Relaxed structures: P-6m2 MoC(10-10) on P63/mmc Be(0001)

8 cells of MoC(10-10) on 15 of Be(0001), with [1-21-3] along [7-5-20]; the film is strained by +1.0% and +0.2% in the plane and −0.4% along its normal. The learned potential PET-MAD placed the film on the substrate, for up to three pairs of terminations. DFT then relaxed up to 6 Å on each side of the interface, with the rest of the substrate held and the rest of the film rigid, and the same atoms of each slab alone.

The interface (90 Be, 40 C and 40 Mo atoms), relaxed in r2SCAN+rVV10:
170
Lattice="-2.2614 7.8338 0 -7.9149 -1.9584 0 0 0 34.56" pbc="T T F"
Be -7.916 -0.652 6.76
Be -5.654 -0.652 6.76
Be -3.393 -0.652 6.76
Be -6.785 1.306 6.76
Be -4.524 1.306 6.76
Be -2.262 1.306 6.76
Be -7.916 3.265 6.76
Be -5.654 3.265 6.76
Be -3.393 3.265 6.76
Be -1.132 3.265 6.76
Be -9.046 5.223 6.76
Be -6.785 5.223 6.76
Be -4.524 5.223 6.76
Be -2.262 5.223 6.76
Be -3.393 7.182 6.76
Be -6.784 -1.302 8.59
Be -7.915 0.656 8.59
Be -5.654 0.656 8.59
Be -3.392 0.656 8.59
Be -1.131 0.656 8.59
Be -9.046 2.614 8.59
Be -6.784 2.614 8.59
Be -4.523 2.614 8.59
Be -2.261 2.614 8.59
Be -7.915 4.573 8.59
Be -5.654 4.573 8.59
Be -3.392 4.573 8.59
Be -6.784 6.531 8.59
Be -4.523 6.531 8.59
Be -2.261 6.531 8.59
Be -7.912 -0.651 10.375
Be -5.651 -0.651 10.375
Be -3.389 -0.651 10.375
Be -6.781 1.307 10.375
Be -4.52 1.307 10.375
Be -2.259 1.307 10.375
Be -7.912 3.266 10.375
Be -5.651 3.266 10.375
Be -3.389 3.266 10.375
Be -1.128 3.266 10.375
Be -9.043 5.224 10.375
Be -6.781 5.224 10.375
Be -4.52 5.224 10.375
Be -2.259 5.224 10.375
Be -3.389 7.183 10.375
Be -6.802 -1.327 12.145
Be -3.421 0.672 12.127
Be -1.168 0.651 12.131
Be -2.264 2.636 12.143
Be -3.38 4.6 12.145
Be -6.803 6.521 12.144
Be -2.275 6.539 12.145
Be -4.537 6.565 12.13
Be -7.927 0.625 12.164
Be -5.657 0.64 12.181
Be -9.018 2.607 12.16
Be -6.758 2.598 12.195
Be -4.512 2.623 12.182
Be -7.895 4.551 12.16
Be -5.633 4.597 12.165
Be -7.975 -0.788 13.91
Be -3.463 -0.565 13.859
Be -2.373 1.329 13.858
Be -9.009 5.141 13.886
Be -2.171 5.237 13.886
Be -4.434 5.346 13.911
Be -3.378 7.177 13.931
Be -5.731 -0.734 13.953
Be -6.854 1.203 13.986
Be -4.64 1.372 14.024
Be -7.839 3.218 14.044
Be -1.139 3.162 13.973
Be -5.602 3.373 13.987
Be -3.362 3.376 13.956
Be -6.696 5.282 13.977
Be -1.522 0.857 15.737
Be -4.873 6.76 15.727
Be -7.752 0.024 15.892
Be -5.68 0.38 15.863
Be -3.63 0.779 15.893
Be -8.302 1.981 15.873
Be -6.299 2.325 15.878
Be -4.304 2.761 15.861
Be -2.296 3.181 15.874
Be -9.003 3.885 15.866
Be -7.005 4.232 15.873
Be -5.037 4.737 15.89
Be -3.074 5.34 15.855
Be -9.57 5.853 15.855
Be -7.306 6.263 15.876
C -7.021 1.139 17.038
C -5.634 3.542 17.037
C -1.691 4.551 17.005
C -8.189 5.053 17.006
C -4.473 -0.352 17.055
C -0.49 0.64 17.103
C -3.067 2.076 17.052
C -4.198 5.967 17.102
Mo -2.486 0.12 17.938
Mo -1.092 2.585 17.944
Mo -6.185 5.517 17.943
Mo -6.454 -0.834 17.951
Mo -5.047 1.6 17.96
Mo -7.612 3.081 17.959
Mo -3.642 4.035 17.95
Mo -2.227 6.5 17.952
C -5.754 0.381 19.605
C -1.795 1.358 19.597
C -8.308 1.851 19.589
C -4.345 2.822 19.605
C -6.894 4.299 19.589
C -2.934 5.268 19.603
C -9.429 5.769 19.603
C -5.474 6.738 19.597
Mo -7.735 -0.11 20.416
Mo -3.774 0.866 20.417
Mo -6.325 2.339 20.414
Mo -2.366 3.315 20.421
Mo -8.872 3.809 20.416
Mo -4.909 4.784 20.416
Mo -7.452 6.255 20.421
Mo -3.496 7.233 20.419
C -4.485 -0.358 22.089
C -0.527 0.622 22.089
C -7.029 1.111 22.089
C -3.071 2.091 22.089
C -5.615 3.559 22.089
C -1.658 4.539 22.089
C -8.16 5.028 22.089
C -4.202 6.007 22.089
Mo -6.465 -0.843 22.922
Mo -2.508 0.136 22.922
Mo -5.052 1.605 22.922
Mo -1.094 2.584 22.922
Mo -7.596 3.074 22.922
Mo -3.639 4.053 22.922
Mo -6.183 5.522 22.922
Mo -2.225 6.501 22.922
C -5.759 0.378 24.595
C -1.802 1.357 24.595
C -8.303 1.846 24.595
C -4.346 2.826 24.595
C -6.89 4.294 24.595
C -2.933 5.274 24.595
C -9.434 5.763 24.595
C -5.477 6.743 24.595
Mo -7.736 -0.108 25.433
Mo -3.778 0.872 25.433
Mo -6.322 2.34 25.433
Mo -2.365 3.32 25.433
Mo -8.866 3.809 25.433
Mo -4.909 4.788 25.433
Mo -7.453 6.257 25.433
Mo -3.495 7.237 25.433
C -4.485 -0.357 27.159
C -0.527 0.622 27.159
C -7.029 1.112 27.159
C -3.071 2.091 27.159
C -5.615 3.56 27.159
C -1.658 4.539 27.159
C -8.159 5.029 27.159
C -4.202 6.008 27.159
Mo -6.461 -0.844 27.845
Mo -2.504 0.135 27.845
Mo -5.048 1.604 27.845
Mo -1.09 2.583 27.845
Mo -7.592 3.073 27.845
Mo -3.634 4.052 27.845
Mo -6.178 5.521 27.845
Mo -2.221 6.5 27.845

The strained slab of P-6m2 MoC(10-10) alone (40 C and 40 Mo atoms), relaxed in r2SCAN+rVV10:
80
Lattice="-2.2614 7.8338 0 -7.9149 -1.9584 0 0 0 24" pbc="T T F"
C -4.508 -0.348 6.726
C -0.55 0.631 6.726
C -7.052 1.121 6.726
C -3.094 2.1 6.726
C -5.638 3.569 6.726
C -1.681 4.548 6.726
C -8.182 5.038 6.726
C -4.225 6.017 6.726
Mo -6.486 -0.837 7.29
Mo -2.528 0.142 7.29
Mo -5.073 1.611 7.29
Mo -1.115 2.59 7.29
Mo -7.617 3.08 7.29
Mo -3.659 4.059 7.29
Mo -6.203 5.528 7.29
Mo -2.246 6.507 7.29
C -5.78 0.386 8.999
C -1.822 1.365 8.999
C -8.324 1.854 9
C -4.366 2.834 8.999
C -6.91 4.303 8.999
C -2.953 5.282 9
C -9.454 5.771 8.999
C -5.497 6.751 9
Mo -7.758 -0.103 9.804
Mo -3.801 0.876 9.804
Mo -6.345 2.345 9.804
Mo -2.387 3.324 9.804
Mo -8.889 3.813 9.804
Mo -4.931 4.793 9.804
Mo -7.475 6.261 9.804
Mo -3.518 7.241 9.804
C -4.507 -0.35 11.477
C -0.549 0.629 11.477
C -7.051 1.119 11.477
C -3.093 2.098 11.477
C -5.637 3.567 11.477
C -1.68 4.546 11.477
C -8.181 5.036 11.477
C -4.224 6.015 11.477
Mo -6.487 -0.836 12.31
Mo -2.53 0.143 12.31
Mo -5.074 1.612 12.31
Mo -1.116 2.591 12.31
Mo -7.618 3.081 12.31
Mo -3.66 4.06 12.31
Mo -6.205 5.529 12.31
Mo -2.247 6.508 12.31
C -5.781 0.385 13.983
C -1.824 1.364 13.983
C -8.325 1.854 13.983
C -4.368 2.833 13.983
C -6.912 4.302 13.983
C -2.954 5.281 13.983
C -9.456 5.771 13.983
C -5.498 6.75 13.983
Mo -7.758 -0.1 14.821
Mo -3.8 0.879 14.821
Mo -6.344 2.348 14.821
Mo -2.387 3.327 14.821
Mo -8.888 3.817 14.821
Mo -4.931 4.796 14.821
Mo -7.475 6.265 14.821
Mo -3.517 7.244 14.821
C -4.506 -0.35 16.547
C -0.549 0.63 16.547
C -7.051 1.119 16.547
C -3.093 2.098 16.547
C -5.637 3.567 16.547
C -1.68 4.546 16.547
C -8.181 5.036 16.547
C -4.224 6.015 16.547
Mo -6.483 -0.836 17.233
Mo -2.526 0.143 17.233
Mo -5.07 1.612 17.233
Mo -1.112 2.591 17.233
Mo -7.614 3.081 17.233
Mo -3.656 4.06 17.233
Mo -6.2 5.529 17.233
Mo -2.243 6.508 17.233
